Relaxed point defects in NSrCaF2K (P21/m)

Each is one defect in a periodic cell, named by the atoms that it adds and removes. Nearby atoms may have rearranged, and its site needn't be the most stable one. Unless it was free, the lattice is the bulk crystal's, which may come from another functional.

K in place of one N atom (Ca8F16K9N7Sr8, charge +2), relaxed in r2SCAN:
48
Lattice="6.351 -7.3181 0.015 -6.351 -7.3181 -0.015 6.3613 0 -9.0713" pbc="T T T"
Ca 3.768 -11.955 -7.968
Ca 3.496 -8.619 -7.981
Ca 10.122 -8.168 -7.954
Ca 3.494 -4.182 -7.98
Sr 6.835 -10.018 -7.751
Sr 0.496 -6.401 -7.841
Sr 7.207 -6.397 -7.729
Sr 6.84 -2.793 -7.742
K 4.477 -6.39 -6.457
F 5.664 -11.883 -6.29
F 2.713 -10.023 -6.272
F -0.687 -8.244 -6.305
F 9.228 -6.403 -6.293
F 2.714 -2.773 -6.277
F 5.983 -8.26 -5.954
F 2.163 -6.402 -6.03
F 5.993 -4.528 -5.957
K 1.811 -11.884 -4.595
K 4.748 -10.105 -4.587
K 1.469 -8.319 -4.606
K 8.156 -8.24 -4.581
K -1.516 -6.405 -4.608
K 1.475 -4.487 -4.605
K 4.74 -2.706 -4.579
K 4.879 -6.414 -3.743
F 0.604 -10.098 -3
F 3.534 -8.378 -2.988
F 0.595 -6.402 -2.953
F 7.221 -6.405 -2.965
F 3.54 -4.443 -2.984
F 0.603 -2.713 -2.995
F 3.757 -11.939 -2.913
F -2.598 -8.186 -2.926
Sr -0.481 -11.837 -1.462
Sr -0.489 -8.299 -1.467
Sr -0.493 -4.516 -1.463
Ca 2.634 -9.992 -1.417
Sr 5.871 -8.289 -1.446
Ca -3.791 -6.403 -1.363
Ca 2.602 -6.406 -1.378
Ca 2.634 -2.815 -1.416
N 4.691 -6.401 -0.221
N 1.648 -11.86 -0.132
N -1.647 -10.08 -0.109
N -4.704 -8.267 -0.148
N 1.635 -8.22 -0.086
N 1.636 -4.588 -0.093
N -1.646 -2.727 -0.109

K in place of one N atom (Ca8F16K9N7Sr8, charge +4), loosely relaxed in r2SCAN:
48
Lattice="6.351 -7.3181 0.015 -6.351 -7.3181 -0.015 6.3613 0 -9.0713" pbc="T T T"
K 4.458 -6.401 -8.31
Ca 3.805 -11.987 -7.847
Ca 10.158 -8.134 -7.836
Sr 6.799 -9.994 -7.699
Sr 0.602 -6.402 -7.695
Sr 6.803 -2.816 -7.701
Ca 3.445 -8.822 -7.62
Ca 3.445 -3.985 -7.62
Sr 7.328 -6.397 -7.533
F 5.502 -8.085 -6.399
F 5.501 -4.718 -6.397
F 2.781 -6.403 -6.279
F 5.762 -11.842 -6.18
F -0.584 -8.283 -6.196
F 9.268 -6.404 -6.181
F 2.626 -10.264 -6.117
F 2.627 -2.544 -6.12
K 1.64 -8.21 -4.592
K -1.489 -6.402 -4.563
K 1.639 -4.595 -4.593
K 1.67 -11.963 -4.506
K 4.747 -10.066 -4.523
K 8.028 -8.167 -4.488
K 4.692 -6.403 -4.502
K 4.75 -2.743 -4.524
F 0.651 -10.115 -2.998
F 0.651 -2.693 -2.994
F 3.645 -8.286 -2.876
F 0.58 -6.401 -2.884
F 6.893 -6.406 -2.939
F 3.643 -4.528 -2.874
F 3.722 -12.03 -2.801
F -2.625 -8.084 -2.817
Sr -0.351 -8.441 -1.562
Sr -0.35 -4.37 -1.556
Ca -4.001 -6.404 -1.502
Sr -0.554 -11.904 -1.4
Sr 5.796 -8.219 -1.381
Ca 2.702 -10.097 -1.314
Ca 2.643 -6.409 -1.316
Ca 2.702 -2.706 -1.322
N 1.79 -11.944 -0.028
N -1.642 -10.008 -0.024
N -4.56 -8.182 -0.042
N 1.595 -8.196 -0.007
N 4.724 -6.4 -0.027
N 1.604 -4.608 -0.013
N -1.638 -2.8 -0.021

K in place of one N atom (Ca8F16K9N7Sr8, charge +3, atomic moments summing to 0.4 μB), relaxed in r2SCAN:
48
Lattice="6.351 -7.3181 0.015 -6.351 -7.3181 -0.015 6.3613 0 -9.0713" pbc="T T T"
N 8.196 -11.924 -9.056
N 1.845 -8.201 -9.072
Ca 3.816 -12.036 -7.894
Ca 10.166 -8.088 -7.878
Sr 6.848 -10.023 -7.745
Ca 3.522 -8.983 -7.731
Sr 0.621 -6.402 -7.694
K 4.166 -6.405 -7.691
Sr 7.232 -6.4 -7.71
Ca 3.521 -3.827 -7.726
Sr 6.848 -2.781 -7.742
F 5.511 -8.179 -6.314
F 9.187 -6.402 -6.254
F 5.515 -4.627 -6.317
F 5.727 -11.848 -6.204
F -0.626 -8.274 -6.221
F 2.637 -10.267 -6.125
F 2.639 -2.535 -6.128
F 2.498 -6.399 -5.908
K 1.621 -11.971 -4.569
K 7.969 -8.158 -4.556
K -1.54 -6.402 -4.559
K 4.743 -10.067 -4.523
K 1.577 -8.304 -4.55
K 1.573 -4.498 -4.547
K 4.745 -2.741 -4.525
K 4.7 -6.404 -4.436
F 0.626 -10.134 -2.981
F 0.626 -2.674 -2.975
F 3.663 -11.894 -2.908
F 3.664 -8.264 -2.89
F -2.685 -8.227 -2.928
F 0.639 -6.403 -2.943
F 7.026 -6.405 -2.92
F 3.663 -4.544 -2.889
Sr -0.421 -8.358 -1.522
Sr -0.422 -4.451 -1.517
Sr -0.459 -11.921 -1.425
Ca 2.713 -10.043 -1.375
Sr 5.892 -8.205 -1.408
Ca -3.8 -6.404 -1.409
Ca 2.7 -6.405 -1.38
Ca 2.713 -2.766 -1.379
N -1.579 -10.11 -0.086
N 1.671 -8.229 -0.054
N 4.765 -6.404 -0.06
N 1.674 -4.575 -0.054
N -1.581 -2.699 -0.082

Sr in place of one F atom (Ca8F15K8N8Sr9, charge +1), loosely relaxed in r2SCAN:
48
Lattice="6.351 -7.3181 0.015 -6.351 -7.3181 -0.015 6.3613 0 -9.0713" pbc="T T T"
N 8.095 -11.948 -8.964
N 1.75 -8.168 -8.986
N 4.758 -6.407 -9.009
Ca 3.596 -11.967 -7.855
Ca 9.948 -8.157 -7.839
Sr 6.977 -10.139 -7.676
Ca 3.976 -8.778 -7.663
Sr 2.779 -6.401 -7.723
Sr 6.863 -6.403 -7.673
Ca 3.975 -4.029 -7.667
Sr 6.98 -2.66 -7.676
Sr -0.01 -6.402 -7.591
F 2.808 -10.27 -6.237
F 9.089 -6.404 -6.209
F 2.802 -2.549 -6.236
F 5.535 -11.846 -6.128
F 5.842 -8.372 -6.101
F -0.832 -8.277 -6.147
F 5.841 -4.431 -6.105
K 1.653 -11.898 -4.575
K 8.002 -8.226 -4.558
K -1.624 -6.402 -4.479
K 4.721 -10.061 -4.413
K 1.553 -8.304 -4.411
K 4.818 -6.403 -4.376
K 1.546 -4.508 -4.423
K 4.719 -2.747 -4.413
F 0.613 -10.162 -2.877
F -2.737 -8.199 -2.851
F 7.124 -6.4 -2.896
F 0.62 -2.647 -2.873
F 3.617 -11.923 -2.838
F 3.644 -8.326 -2.779
F 0.501 -6.404 -2.846
F 3.635 -4.486 -2.776
Sr -0.494 -11.921 -1.375
Sr 5.854 -8.201 -1.359
Ca -3.655 -6.401 -1.432
Sr -0.539 -8.252 -1.335
Ca 2.569 -6.401 -1.305
Sr -0.54 -4.552 -1.333
Ca 2.659 -10.04 -1.249
Ca 2.652 -2.762 -1.249
N 4.601 -6.402 -0.052
N -1.594 -10.2 -0.017
N 1.603 -8.263 -0.015
N 1.602 -4.544 -0.015
N -1.592 -2.605 -0.015

Sr in place of one F atom (Ca8F15K8N8Sr9, charge +3), loosely relaxed in r2SCAN:
48
Lattice="6.351 -7.3181 0.015 -6.351 -7.3181 -0.015 6.3613 0 -9.0713" pbc="T T T"
N 4.669 -6.402 -8.894
N 8.139 -12.004 -8.805
N 1.771 -8.123 -8.812
Ca 3.574 -11.977 -7.892
Ca 9.922 -8.149 -7.873
Ca 3.975 -8.784 -7.773
Ca 3.982 -4.006 -7.767
Sr 6.962 -10.133 -7.659
Sr -0.017 -6.406 -7.664
Sr 6.865 -6.394 -7.667
Sr 6.958 -2.68 -7.654
Sr 2.804 -6.402 -7.461
F 2.805 -10.137 -6.205
F 9.095 -6.404 -6.246
F 2.808 -2.658 -6.202
F 5.686 -8.306 -6.092
F 5.686 -4.505 -6.084
F 5.733 -11.894 -6.031
F -0.616 -8.229 -6.044
K 1.654 -11.899 -4.594
K 8.001 -8.221 -4.574
K 1.558 -8.335 -4.481
K -1.681 -6.405 -4.451
K 1.554 -4.469 -4.478
K 4.733 -10.112 -4.399
K 4.899 -6.409 -4.374
K 4.739 -2.695 -4.398
F 0.573 -6.405 -2.959
F 0.655 -10.124 -2.886
F 3.63 -8.22 -2.898
F 7.093 -6.396 -2.903
F 3.636 -4.596 -2.907
F 0.651 -2.684 -2.887
F 3.572 -11.921 -2.768
F -2.78 -8.208 -2.791
Sr -0.503 -11.931 -1.411
Sr -0.541 -8.253 -1.364
Sr 5.852 -8.191 -1.404
Sr -0.534 -4.558 -1.357
Ca 2.644 -10.021 -1.28
Ca -3.685 -6.412 -1.292
Ca 2.565 -6.401 -1.338
Ca 2.65 -2.782 -1.287
N -1.597 -10.228 -0.079
N 4.584 -6.405 -0.089
N -1.592 -2.573 -0.081
N 1.582 -8.269 -0.031
N 1.588 -4.532 -0.034

Sr in place of one F atom (Ca8F15K8N8Sr9, charge +2, atomic moments summing to 0.4 μB), loosely relaxed in r2SCAN:
48
Lattice="6.351 -7.3181 0.015 -6.351 -7.3181 -0.015 6.3613 0 -9.0713" pbc="T T T"
N 4.726 -6.405 -8.975
N 8.113 -11.957 -8.898
N 1.757 -8.168 -8.915
Ca 3.585 -11.975 -7.875
Ca 9.933 -8.15 -7.855
Sr 6.962 -10.124 -7.668
Ca 3.974 -8.785 -7.718
Sr 6.862 -6.402 -7.669
Ca 3.979 -4.014 -7.719
Sr 6.961 -2.677 -7.663
Sr -0.008 -6.407 -7.628
Sr 2.779 -6.407 -7.616
F 2.806 -10.201 -6.221
F 9.097 -6.404 -6.222
F 2.804 -2.607 -6.219
F 5.663 -11.872 -6.064
F -0.692 -8.252 -6.076
F 5.755 -8.331 -6.091
F 5.759 -4.474 -6.092
K 1.645 -11.897 -4.587
K 7.994 -8.224 -4.57
K 1.562 -8.306 -4.458
K -1.651 -6.402 -4.459
K 1.552 -4.498 -4.454
K 4.727 -10.085 -4.404
K 4.831 -6.404 -4.378
K 4.73 -2.725 -4.405
F 0.635 -10.139 -2.886
F 0.528 -6.404 -2.895
F 7.098 -6.399 -2.907
F 0.633 -2.664 -2.884
F 3.592 -11.921 -2.805
F 3.645 -8.28 -2.826
F -2.757 -8.203 -2.825
F 3.643 -4.533 -2.831
Sr -0.489 -11.928 -1.383
Sr 5.86 -8.192 -1.375
Ca -3.681 -6.408 -1.37
Ca 2.646 -10.027 -1.264
Sr -0.535 -8.251 -1.345
Ca 2.567 -6.398 -1.321
Sr -0.533 -4.556 -1.343
Ca 2.646 -2.779 -1.27
N 4.594 -6.405 -0.064
N -1.599 -10.217 -0.044
N 1.598 -8.262 -0.022
N 1.597 -4.54 -0.019
N -1.591 -2.584 -0.043

Sr in place of one N atom (Ca8F16K8N7Sr9, charge +3), loosely relaxed in r2SCAN:
48
Lattice="6.351 -7.3181 0.015 -6.351 -7.3181 -0.015 6.3613 0 -9.0713" pbc="T T T"
N 8.166 -11.93 -9.059
N 4.763 -2.855 -9.054
N 8.098 -8.38 -9.016
Ca 9.113 -10.131 -8.025
Ca 3.663 -11.926 -7.888
Ca 3.536 -8.5 -7.799
Sr 4.057 -5.167 -7.774
Ca 10.391 -7.862 -7.728
Sr 0.639 -6.398 -7.731
Sr 6.89 -2.822 -7.711
Sr 6.444 -10.121 -7.591
Sr 7.166 -6.562 -7.634
F 2.759 -10.151 -6.254
F -0.558 -8.226 -6.168
F 2.804 -6.659 -6.226
F 9.251 -6.415 -6.222
F 5.727 -11.987 -6.119
F 5.741 -8.246 -6.116
F 5.896 -4.749 -6.097
F 2.609 -2.767 -5.843
K 1.696 -11.972 -4.621
K 1.631 -8.318 -4.604
K 1.646 -4.727 -4.55
K 4.776 -10.116 -4.527
K 7.973 -8.214 -4.499
K 4.799 -2.821 -4.504
K -1.542 -6.465 -4.444
K 4.766 -6.492 -4.429
F 0.721 -10.137 -2.971
F 0.638 -2.795 -2.97
F 3.669 -11.902 -2.913
F 3.647 -8.353 -2.88
F -2.676 -8.291 -2.861
F 0.692 -6.528 -2.895
F 7.004 -6.415 -2.901
F 3.67 -4.66 -2.857
Ca 2.714 -10.174 -1.584
Sr -0.39 -4.555 -1.492
Sr -0.495 -11.918 -1.425
Sr -0.431 -8.37 -1.414
Sr 5.833 -8.288 -1.375
Ca -3.828 -6.516 -1.42
Ca 2.661 -2.801 -1.354
Ca 2.686 -6.476 -1.299
N -4.677 -8.256 -0.08
N -1.7 -10.098 -0.04
N 4.788 -6.355 -0.037
N 1.609 -4.697 -0.026

Sr in place of one N atom (Ca8F16K8N7Sr9, charge +5), loosely relaxed in r2SCAN:
48
Lattice="6.351 -7.3181 0.015 -6.351 -7.3181 -0.015 6.3613 0 -9.0713" pbc="T T T"
N 8.45 -12.035 -8.957
N 2.099 -8.087 -8.974
Sr 3.545 -6.402 -8.036
Ca 3.754 -12.065 -7.884
Ca 10.114 -8.053 -7.872
Sr 6.952 -10.097 -7.747
Sr 0.439 -6.403 -7.657
Sr 6.957 -2.71 -7.744
Ca 3.761 -9.099 -7.581
Sr 7.164 -6.402 -7.627
Ca 3.761 -3.707 -7.583
F 5.514 -8.121 -6.373
F 5.513 -4.69 -6.382
F 9.167 -6.403 -6.282
F 5.733 -11.836 -6.229
F -0.621 -8.29 -6.248
F 2.682 -10.366 -6.135
F 2.683 -2.443 -6.137
F 2.526 -6.401 -5.954
K 1.58 -11.968 -4.596
K 7.928 -8.156 -4.582
K -1.551 -6.404 -4.599
K 4.744 -10.127 -4.471
K 1.597 -8.309 -4.547
K 4.659 -6.404 -4.481
K 1.593 -4.495 -4.544
K 4.747 -2.687 -4.472
F 6.905 -6.402 -2.974
F 0.69 -10.169 -2.92
F 3.66 -8.304 -2.874
F 0.555 -6.403 -2.876
F 3.656 -4.514 -2.871
F 0.694 -2.634 -2.91
F 3.651 -12.033 -2.824
F -2.695 -8.089 -2.839
Ca -3.968 -6.402 -1.661
Sr -0.573 -11.933 -1.484
Sr -0.346 -8.432 -1.542
Sr 5.775 -8.185 -1.464
Sr -0.348 -4.379 -1.54
Ca 2.627 -6.408 -1.377
Ca 2.762 -10.104 -1.343
Ca 2.76 -2.7 -1.341
N -1.514 -10.146 -0.093
N 4.769 -6.397 -0.063
N -1.512 -2.661 -0.092
N 1.646 -8.236 -0.043
N 1.646 -4.574 -0.048

Sr in place of one N atom (Ca8F16K8N7Sr9, charge +4, atomic moments summing to 0.3 μB), relaxed in r2SCAN:
48
Lattice="6.351 -7.3181 0.015 -6.351 -7.3181 -0.015 6.3613 0 -9.0713" pbc="T T T"
N 4.758 -2.878 -9.064
N 8.075 -8.358 -9.004
Ca 9.094 -10.112 -8.051
Ca 3.664 -11.925 -7.881
Sr 4.071 -5.165 -7.826
Ca 3.51 -8.528 -7.746
Ca 10.411 -7.859 -7.705
Sr 0.654 -6.383 -7.724
Sr 6.879 -2.83 -7.707
Sr 6.437 -10.118 -7.576
Sr 7.189 -6.552 -7.594
F 2.743 -10.159 -6.258
F 2.831 -6.63 -6.261
F -0.538 -8.232 -6.191
F 5.64 -8.208 -6.219
F 9.236 -6.42 -6.233
F 5.735 -11.976 -6.127
F 5.861 -4.751 -6.128
F 2.65 -2.839 -5.886
K 1.683 -11.965 -4.616
K 1.638 -8.293 -4.603
K 4.77 -10.116 -4.527
K 7.998 -8.262 -4.517
K -1.538 -6.467 -4.473
K 1.657 -4.737 -4.538
K 4.8 -2.81 -4.499
K 4.76 -6.485 -4.42
F 0.645 -2.786 -2.951
F 3.686 -11.967 -2.871
F 0.715 -10.118 -2.939
F 3.645 -8.365 -2.861
F 0.647 -6.527 -2.861
F 6.997 -6.435 -2.899
F -2.652 -8.23 -2.813
F 3.669 -4.632 -2.823
Ca 2.737 -10.212 -1.601
Ca -3.872 -6.528 -1.464
Sr -0.342 -4.529 -1.528
Sr -0.51 -11.921 -1.412
Sr -0.386 -8.397 -1.416
Sr 5.819 -8.284 -1.37
Ca 2.686 -6.479 -1.295
Ca 2.673 -2.773 -1.345
N -4.662 -8.237 -0.074
N 1.837 -11.949 -0.008
N -1.702 -10.068 -0.021
N 4.784 -6.355 -0.018
N 1.593 -4.712 -0.013

Sr in place of one K atom (Ca8F16K7N8Sr9, charge +1), loosely relaxed in r2SCAN:
48
Lattice="6.351 -7.3181 0.015 -6.351 -7.3181 -0.015 6.3613 0 -9.0713" pbc="T T T"
N 4.713 -10.065 -9.061
N 11.07 -6.401 -9.051
N 4.716 -2.745 -9.07
N 4.734 -6.411 -9.005
Ca 3.71 -11.889 -7.845
Ca 3.708 -8.263 -7.834
Ca 10.063 -8.237 -7.835
Ca 3.715 -4.548 -7.843
Sr 6.903 -10.068 -7.708
Sr 0.521 -6.411 -7.716
Sr 6.941 -6.404 -7.717
Sr 6.899 -2.736 -7.702
F 2.716 -10.038 -6.165
F 9.062 -6.406 -6.16
F 2.715 -2.778 -6.17
F 5.776 -11.892 -6.108
F -0.578 -8.238 -6.118
F 2.798 -6.402 -6.054
F 5.726 -8.144 -5.978
F 5.72 -4.665 -5.98
K 1.664 -11.885 -4.566
K 1.573 -8.251 -4.551
K 8.021 -8.244 -4.552
Sr 4.727 -6.407 -4.613
K 4.74 -10.124 -4.5
K -1.617 -6.405 -4.534
K 1.568 -4.557 -4.545
K 4.737 -2.69 -4.498
F 6.676 -6.407 -3.181
F 3.779 -8.048 -3.108
F 3.778 -4.769 -3.109
F 0.602 -10.084 -2.981
F 0.568 -6.409 -2.98
F 0.6 -2.72 -2.97
F 3.639 -11.913 -2.872
F -2.708 -8.214 -2.883
Sr -0.52 -11.881 -1.369
Sr -0.51 -8.248 -1.37
Sr -0.514 -4.576 -1.369
Sr 5.828 -8.237 -1.346
Ca 2.631 -10.114 -1.212
Ca -3.626 -6.403 -1.192
Ca 2.672 -6.401 -1.25
Ca 2.643 -2.706 -1.22
N 1.648 -11.905 -0.002
N -4.696 -8.231 -0.025
N 1.663 -8.233 -0.035
N 1.661 -4.571 -0.032

Ca in place of one F atom (Ca9F15K8N8Sr8, charge +1), loosely relaxed in r2SCAN:
48
Lattice="6.351 -7.3181 0.015 -6.351 -7.3181 -0.015 6.3613 0 -9.0713" pbc="T T T"
N 4.764 -10.182 -9.067
N 4.766 -2.626 -9.067
N 8.099 -11.978 -8.972
N 1.749 -8.147 -8.995
N 4.712 -6.405 -8.968
Ca 2.742 -6.408 -7.89
Ca 3.609 -11.954 -7.834
Ca 9.964 -8.174 -7.819
Sr 6.976 -10.151 -7.668
Ca 3.954 -8.702 -7.659
Sr 6.855 -6.404 -7.654
Ca 3.953 -4.111 -7.666
Sr 6.979 -2.651 -7.667
Sr 0.052 -6.397 -7.593
F 2.811 -10.242 -6.22
F 9.079 -6.406 -6.187
F 2.808 -2.577 -6.223
F 5.562 -11.856 -6.111
F 5.851 -8.384 -6.092
F -0.797 -8.264 -6.133
F 5.852 -4.42 -6.095
K 1.647 -11.887 -4.571
K 7.999 -8.24 -4.556
K 1.574 -8.291 -4.454
K -1.616 -6.402 -4.483
K 1.569 -4.52 -4.462
K 4.729 -10.065 -4.409
K 4.791 -6.401 -4.437
K 4.727 -2.743 -4.415
F 0.611 -10.14 -2.878
F -2.731 -8.194 -2.859
F 0.519 -6.404 -2.86
F 7.095 -6.403 -2.912
F 0.621 -2.667 -2.873
F 3.619 -11.929 -2.845
F 3.64 -8.311 -2.792
F 3.633 -4.498 -2.788
Ca -3.669 -6.401 -1.472
Sr -0.511 -11.918 -1.369
Sr 5.838 -8.206 -1.353
Sr -0.541 -8.247 -1.326
Ca 2.579 -6.404 -1.276
Sr -0.539 -4.557 -1.327
Ca 2.663 -10.038 -1.235
Ca 2.655 -2.762 -1.232
N 1.603 -8.264 -0.001
N 4.613 -6.403 -0.026
N 1.601 -4.546 -0.001

Ca in place of one F atom (Ca9F15K8N8Sr8, charge +3), relaxed in r2SCAN:
48
Lattice="6.351 -7.3181 0.015 -6.351 -7.3181 -0.015 6.3613 0 -9.0713" pbc="T T T"
N 8.119 -12.003 -8.866
N 1.763 -8.12 -8.882
N 4.664 -6.403 -8.909
Ca 3.576 -11.956 -7.86
Ca 9.929 -8.167 -7.836
Ca 2.746 -6.401 -7.783
Sr 6.963 -10.139 -7.653
Ca 3.971 -8.727 -7.739
Sr 6.855 -6.407 -7.664
Ca 3.97 -4.074 -7.739
Sr -0.001 -6.408 -7.633
Sr 6.963 -2.66 -7.649
F 2.805 -10.127 -6.191
F 9.086 -6.401 -6.223
F 2.809 -2.672 -6.193
F 5.718 -8.327 -6.08
F 5.72 -4.49 -6.084
F 5.739 -11.887 -6.02
F -0.615 -8.236 -6.032
K 1.64 -11.889 -4.591
K 7.993 -8.234 -4.577
K 1.579 -8.325 -4.483
K -1.664 -6.404 -4.459
K 1.576 -4.478 -4.476
K 4.738 -10.11 -4.388
K 4.867 -6.409 -4.419
K 4.744 -2.702 -4.39
F 0.656 -10.114 -2.876
F 3.642 -8.216 -2.878
F 0.587 -6.405 -2.947
F 7.068 -6.402 -2.908
F 3.652 -4.603 -2.889
F 0.65 -2.687 -2.877
F 3.58 -11.931 -2.798
F -2.77 -8.2 -2.811
Sr -0.509 -11.914 -1.389
Sr 5.839 -8.211 -1.372
Ca -3.68 -6.401 -1.42
Sr -0.531 -4.569 -1.354
Ca 2.639 -10.038 -1.258
Sr -0.53 -8.241 -1.35
Ca 2.573 -6.399 -1.307
Ca 2.637 -2.771 -1.259
N -1.605 -10.204 -0.04
N 1.595 -8.269 -0.015
N 4.6 -6.404 -0.041
N 1.588 -4.537 -0.01
N -1.599 -2.603 -0.035

Ca in place of one F atom (Ca9F15K8N8Sr8, charge +2, atomic moments summing to 0.4 μB), loosely relaxed in r2SCAN:
48
Lattice="6.351 -7.3181 0.015 -6.351 -7.3181 -0.015 6.3613 0 -9.0713" pbc="T T T"
N 8.104 -11.98 -8.921
N 1.75 -8.145 -8.937
N 4.689 -6.406 -8.941
Ca 3.597 -11.952 -7.847
Ca 9.946 -8.171 -7.833
Ca 2.734 -6.406 -7.84
Sr 6.96 -10.139 -7.662
Ca 3.964 -8.708 -7.704
Sr 6.857 -6.398 -7.662
Ca 3.966 -4.098 -7.708
Sr 6.96 -2.671 -7.661
Sr 0.027 -6.402 -7.612
F 2.804 -10.168 -6.201
F 9.084 -6.404 -6.202
F 2.807 -2.638 -6.204
F -0.674 -8.252 -6.066
F 5.778 -8.348 -6.079
F 5.777 -4.46 -6.08
F 5.678 -11.874 -6.048
K 1.641 -11.884 -4.584
K 7.991 -8.24 -4.567
K 1.579 -8.296 -4.475
K -1.643 -6.403 -4.468
K 1.584 -4.514 -4.485
K 4.734 -10.089 -4.395
K 4.811 -6.403 -4.438
K 4.738 -2.721 -4.397
F 0.635 -10.122 -2.883
F 0.548 -6.401 -2.907
F 7.071 -6.399 -2.922
F 0.638 -2.689 -2.883
F 3.599 -11.933 -2.816
F 3.648 -8.255 -2.839
F -2.751 -8.195 -2.833
F 3.647 -4.557 -2.841
Sr -0.505 -11.92 -1.374
Sr 5.843 -8.202 -1.363
Ca -3.689 -6.405 -1.442
Sr -0.528 -8.245 -1.336
Ca 2.577 -6.404 -1.293
Sr -0.527 -4.565 -1.331
Ca 2.643 -10.036 -1.245
Ca 2.643 -2.765 -1.249
N -1.604 -10.189 -0.019
N 1.598 -8.264 -0.002
N 4.605 -6.403 -0.03
N 1.604 -4.543 -0.006
N -1.6 -2.613 -0.02

Ca in place of one N atom (Ca9F16K8N7Sr8, charge +3), loosely relaxed in r2SCAN:
48
Lattice="6.351 -7.3181 0.015 -6.351 -7.3181 -0.015 6.3613 0 -9.0713" pbc="T T T"
N 8.257 -11.996 -9.008
N 1.904 -8.124 -9.025
Ca 2.89 -6.402 -8.01
Ca 3.664 -11.988 -7.882
Ca 10.016 -8.135 -7.867
Sr 7.013 -10.146 -7.723
Ca 3.967 -8.827 -7.665
Sr 7.012 -6.404 -7.673
Ca 3.963 -3.977 -7.662
Sr 7.014 -2.652 -7.717
Sr 0.155 -6.406 -7.621
F 2.813 -10.191 -6.212
F 9.124 -6.405 -6.242
F 2.81 -2.613 -6.212
F 5.739 -11.875 -6.125
F 5.785 -8.381 -6.142
F -0.61 -8.252 -6.133
F 5.782 -4.427 -6.144
F 2.561 -6.4 -5.843
K 1.638 -11.882 -4.632
K 7.99 -8.243 -4.615
K 1.617 -8.313 -4.498
K -1.588 -6.404 -4.515
K 4.781 -6.401 -4.538
K 1.612 -4.492 -4.498
K 4.78 -10.115 -4.435
K 4.774 -2.697 -4.433
F 7.034 -6.404 -2.997
F 3.617 -11.931 -2.878
F 0.665 -10.133 -2.903
F 3.7 -8.269 -2.871
F -2.729 -8.192 -2.886
F 0.596 -6.403 -2.908
F 3.692 -4.547 -2.869
F 0.672 -2.673 -2.898
Ca -3.794 -6.399 -1.645
Sr -0.504 -11.933 -1.434
Sr -0.433 -8.343 -1.424
Sr 5.848 -8.191 -1.417
Ca 2.632 -6.398 -1.353
Sr -0.435 -4.464 -1.425
Ca 2.715 -10.061 -1.295
Ca 2.711 -2.742 -1.295
N -1.539 -10.189 -0.05
N 1.631 -8.24 -0.041
N 4.686 -6.402 -0.046
N 1.625 -4.564 -0.036
N -1.536 -2.616 -0.046

Ca in place of one N atom (Ca9F16K8N7Sr8, charge +5), loosely relaxed in r2SCAN:
48
Lattice="6.351 -7.3181 0.015 -6.351 -7.3181 -0.015 6.3613 0 -9.0713" pbc="T T T"
N 8.445 -12.05 -8.959
N 2.088 -8.074 -8.975
Ca 3.233 -6.405 -8.03
Ca 3.723 -12.044 -7.885
Ca 10.078 -8.081 -7.873
Sr 6.977 -10.123 -7.747
Sr 6.976 -2.693 -7.738
Ca 3.828 -9.015 -7.586
Sr 0.334 -6.398 -7.646
Sr 7.123 -6.395 -7.64
Ca 3.83 -3.792 -7.588
F 5.603 -8.166 -6.326
F 9.142 -6.405 -6.287
F 5.601 -4.643 -6.325
F 5.743 -11.844 -6.206
F 2.724 -10.331 -6.173
F -0.607 -8.278 -6.225
F 2.726 -2.478 -6.178
F 2.567 -6.404 -5.959
K 1.586 -11.943 -4.619
K 7.937 -8.186 -4.602
K -1.569 -6.404 -4.595
K 4.757 -10.117 -4.472
K 1.609 -8.301 -4.539
K 4.695 -6.404 -4.494
K 1.604 -4.506 -4.537
K 4.761 -2.69 -4.471
F 6.935 -6.402 -2.984
F 0.695 -10.162 -2.913
F 3.666 -8.296 -2.869
F -2.7 -8.108 -2.856
F 0.542 -6.403 -2.879
F 3.663 -4.519 -2.867
F 0.695 -2.646 -2.905
F 3.647 -12.008 -2.839
Ca -3.923 -6.401 -1.685
Sr -0.566 -11.935 -1.482
Sr -0.368 -8.425 -1.534
Sr 5.783 -8.183 -1.468
Sr -0.367 -4.389 -1.527
Ca 2.615 -6.407 -1.373
Ca 2.759 -10.096 -1.337
Ca 2.759 -2.704 -1.343
N -1.519 -10.159 -0.08
N 4.746 -6.401 -0.066
N 1.636 -4.563 -0.055
N -1.514 -2.646 -0.081
N 1.63 -8.241 -0.048

Ca in place of one N atom (Ca9F16K8N7Sr8, charge +4, atomic moments summing to 0.3 μB), loosely relaxed in r2SCAN:
48
Lattice="6.351 -7.3181 0.015 -6.351 -7.3181 -0.015 6.3613 0 -9.0713" pbc="T T T"
N 8.341 -12.016 -9.005
N 1.986 -8.107 -9.021
Ca 3.048 -6.404 -8.066
Ca 3.69 -12.014 -7.891
Ca 10.044 -8.108 -7.875
Sr 6.997 -10.138 -7.747
Sr 0.246 -6.401 -7.652
Sr 7.045 -6.4 -7.678
Sr 6.998 -2.671 -7.744
Ca 3.903 -8.915 -7.634
Ca 3.9 -3.891 -7.633
F 9.106 -6.403 -6.276
F 5.749 -11.863 -6.174
F 2.777 -10.251 -6.208
F -0.6 -8.259 -6.189
F 5.706 -8.291 -6.221
F 5.702 -4.522 -6.223
F 2.775 -2.554 -6.21
F 2.604 -6.402 -5.928
K 1.607 -11.899 -4.642
K 7.958 -8.229 -4.624
K -1.589 -6.402 -4.576
K 4.773 -10.121 -4.462
K 1.62 -8.294 -4.528
K 4.75 -6.407 -4.514
K 1.614 -4.512 -4.528
K 4.773 -2.689 -4.465
F 6.99 -6.402 -3.01
F 3.633 -11.971 -2.873
F 0.667 -10.128 -2.922
F 3.692 -8.284 -2.879
F -2.716 -8.149 -2.89
F 0.56 -6.401 -2.906
F 3.685 -4.531 -2.879
F 0.673 -2.678 -2.911
Ca -3.86 -6.404 -1.697
Sr -0.526 -11.931 -1.461
Sr -0.407 -8.373 -1.476
Sr -0.407 -4.436 -1.469
Sr 5.825 -8.191 -1.443
Ca 2.63 -6.405 -1.377
Ca 2.728 -10.064 -1.326
Ca 2.725 -2.737 -1.326
N -1.533 -10.174 -0.072
N 1.631 -8.235 -0.052
N 4.716 -6.401 -0.062
N 1.633 -4.571 -0.054
N -1.533 -2.631 -0.068
